Relaxed structures from a DFT study of CH3C adsorbed on Si-terminated NiSi2(111)

They can include metastable forms and reference structures, such as a clean host or a free molecule. Learned potentials proposed many of the starting structures, and made any amorphous part.

A slab (C2H3Ni36Si72), relaxed in rev-vdW-DF2 with the first 54 atoms held:
113
Lattice="11.5344 0 0 -5.7672 9.9891 0 0 0 27.5" pbc="T T F"
Si 0 2.22 6
Si 3.845 2.22 6
Si 7.69 2.22 6
Si -1.922 5.55 6
Si 1.922 5.55 6
Si 5.767 5.55 6
Si -3.845 8.879 6
Si 0 8.879 6
Si 3.845 8.879 6
Ni 1.922 1.11 6.785
Ni 5.767 1.11 6.785
Ni 9.612 1.11 6.785
Ni 0 4.44 6.785
Ni 3.845 4.44 6.785
Ni 7.69 4.44 6.785
Ni -1.922 7.769 6.785
Ni 1.922 7.769 6.785
Ni 5.767 7.769 6.785
Si 0 0 7.57
Si 3.845 0 7.57
Si 7.69 0 7.57
Si -1.922 3.33 7.57
Si 1.922 3.33 7.57
Si 5.767 3.33 7.57
Si -3.845 6.659 7.57
Si 0 6.659 7.57
Si 3.845 6.659 7.57
Si 1.922 1.11 9.139
Si 5.767 1.11 9.139
Si 9.612 1.11 9.139
Si 0 4.44 9.139
Si 3.845 4.44 9.139
Si 7.69 4.44 9.139
Si -1.922 7.769 9.139
Si 1.922 7.769 9.139
Si 5.767 7.769 9.139
Ni 0 0 9.924
Ni 3.845 0 9.924
Ni 7.69 0 9.924
Ni -1.922 3.33 9.924
Ni 1.922 3.33 9.924
Ni 5.767 3.33 9.924
Ni -3.845 6.659 9.924
Ni 0 6.659 9.924
Ni 3.845 6.659 9.924
Si 0 2.22 10.709
Si 3.845 2.22 10.709
Si 7.69 2.22 10.709
Si -1.922 5.55 10.709
Si 1.922 5.55 10.709
Si 5.767 5.55 10.709
Si -3.845 8.879 10.709
Si 0 8.879 10.709
Si 3.845 8.879 10.709
Si -1.879 3.317 12.274
Si 1.955 3.338 12.277
Si 5.795 3.314 12.269
Si -3.821 6.641 12.276
Si 0.022 6.647 12.27
Si 3.854 6.628 12.277
Si -5.732 9.969 12.278
Si -1.894 9.978 12.276
Si 1.955 9.959 12.274
Ni 0.057 2.216 13.041
Ni 7.724 2.2 13.04
Ni 3.877 8.832 13.041
Ni 3.879 2.216 13.065
Ni -1.894 5.534 13.055
Ni 5.788 5.523 13.065
Ni 1.918 5.552 13.124
Ni -3.806 8.857 13.059
Ni 0.028 8.862 13.055
Si 5.8 1.094 13.848
Si 9.672 1.076 13.781
Si 7.72 4.42 13.848
Si 1.961 1.097 13.851
Si 0.002 4.414 13.93
Si 3.852 4.435 13.876
Si -1.878 7.744 13.869
Si 5.797 7.742 13.851
Si 1.946 7.781 13.931
Si 0.078 2.217 15.435
Si 3.913 2.226 15.449
Si 7.764 2.178 15.368
Si 5.796 5.488 15.449
Si -3.793 8.85 15.426
Si 3.887 8.814 15.435
Si -1.897 5.541 15.45
Si 1.898 5.564 15.525
Si 0.02 8.862 15.45
Ni 9.781 1.013 16.021
Ni 5.844 1.109 16.147
Ni 7.729 4.375 16.146
Ni 2.014 1.096 16.152
Ni 3.835 4.446 16.179
Ni 5.825 7.698 16.152
Ni -1.899 7.756 16.17
Ni -0.046 4.39 16.27
Ni 1.943 7.835 16.27
Si -5.639 9.916 16.832
Si 1.929 3.306 16.916
Si 5.785 3.32 16.927
Si -3.799 6.594 16.882
Si 0.011 6.654 16.95
Si 3.869 6.666 16.915
Si -1.842 9.982 16.882
Si 7.821 0.265 17.1
Si 9.45 3.087 17.098
C 9.079 1.42 17.959
C 9.735 1.044 19.276
H -0.803 1.499 19.401
H 4.078 9.944 19.401
H 9.105 1.406 20.107

A slab (C2H3Ni36Si72), relaxed in rev-vdW-DF2 with the first 54 atoms held:
113
Lattice="11.5344 0 0 -5.7672 9.9891 0 0 0 27.5" pbc="T T F"
Si 0 2.22 6
Si 3.845 2.22 6
Si 7.69 2.22 6
Si -1.922 5.55 6
Si 1.922 5.55 6
Si 5.767 5.55 6
Si -3.845 8.879 6
Si 0 8.879 6
Si 3.845 8.879 6
Ni 1.922 1.11 6.785
Ni 5.767 1.11 6.785
Ni 9.612 1.11 6.785
Ni 0 4.44 6.785
Ni 3.845 4.44 6.785
Ni 7.69 4.44 6.785
Ni -1.922 7.769 6.785
Ni 1.922 7.769 6.785
Ni 5.767 7.769 6.785
Si 0 0 7.57
Si 3.845 0 7.57
Si 7.69 0 7.57
Si -1.922 3.33 7.57
Si 1.922 3.33 7.57
Si 5.767 3.33 7.57
Si -3.845 6.659 7.57
Si 0 6.659 7.57
Si 3.845 6.659 7.57
Si 1.922 1.11 9.139
Si 5.767 1.11 9.139
Si 9.612 1.11 9.139
Si 0 4.44 9.139
Si 3.845 4.44 9.139
Si 7.69 4.44 9.139
Si -1.922 7.769 9.139
Si 1.922 7.769 9.139
Si 5.767 7.769 9.139
Ni 0 0 9.924
Ni 3.845 0 9.924
Ni 7.69 0 9.924
Ni -1.922 3.33 9.924
Ni 1.922 3.33 9.924
Ni 5.767 3.33 9.924
Ni -3.845 6.659 9.924
Ni 0 6.659 9.924
Ni 3.845 6.659 9.924
Si 0 2.22 10.709
Si 3.845 2.22 10.709
Si 7.69 2.22 10.709
Si -1.922 5.55 10.709
Si 1.922 5.55 10.709
Si 5.767 5.55 10.709
Si -3.845 8.879 10.709
Si 0 8.879 10.709
Si 3.845 8.879 10.709
Si -1.894 3.319 12.276
Si 1.955 3.299 12.274
Si 5.802 3.31 12.278
Si 0.028 6.643 12.269
Si 3.888 6.646 12.274
Si -3.812 6.667 12.277
Si -5.746 9.977 12.27
Si -1.913 9.957 12.277
Si 1.946 9.97 12.276
Ni 3.877 2.173 13.041
Ni 1.957 5.53 13.04
Ni 5.824 5.546 13.041
Ni 0.028 2.203 13.055
Ni 7.728 2.198 13.059
Ni -1.889 5.545 13.065
Ni -3.849 8.882 13.124
Ni 0.021 8.852 13.065
Ni 3.873 8.864 13.055
Si 0.032 4.423 13.848
Si 3.905 4.405 13.782
Si 1.953 7.75 13.848
Si 1.946 1.121 13.931
Si 5.797 1.083 13.852
Si 9.656 1.085 13.869
Si 7.728 4.427 13.852
Si 5.769 7.743 13.93
Si -1.915 7.765 13.876
Si 3.887 2.155 15.435
Si 7.741 2.191 15.426
Si 1.996 5.507 15.368
Si 5.845 5.546 15.435
Si -1.855 5.556 15.449
Si 0.028 8.818 15.449
Si 0.02 2.203 15.45
Si -3.87 8.894 15.525
Si 3.87 8.871 15.45
Ni 4.013 4.343 16.022
Ni 0.076 4.439 16.147
Ni 1.961 7.705 16.146
Ni 5.824 1.039 16.152
Ni 9.635 1.097 16.17
Ni 7.78 4.426 16.152
Ni -1.933 7.776 16.179
Ni 1.943 1.175 16.27
Ni 5.721 7.719 16.27
Si 5.895 3.256 16.833
Si 3.869 0.007 16.915
Si -1.842 3.323 16.882
Si 0.018 6.65 16.927
Si 7.696 6.636 16.916
Si 1.968 9.924 16.882
Si -5.757 9.984 16.95
Si 2.051 3.595 17.1
Si 3.682 6.417 17.097
C 3.309 4.752 17.96
C 3.961 4.377 19.279
H 4.064 3.288 19.409
H 4.96 4.827 19.403
H 3.332 4.747 20.107
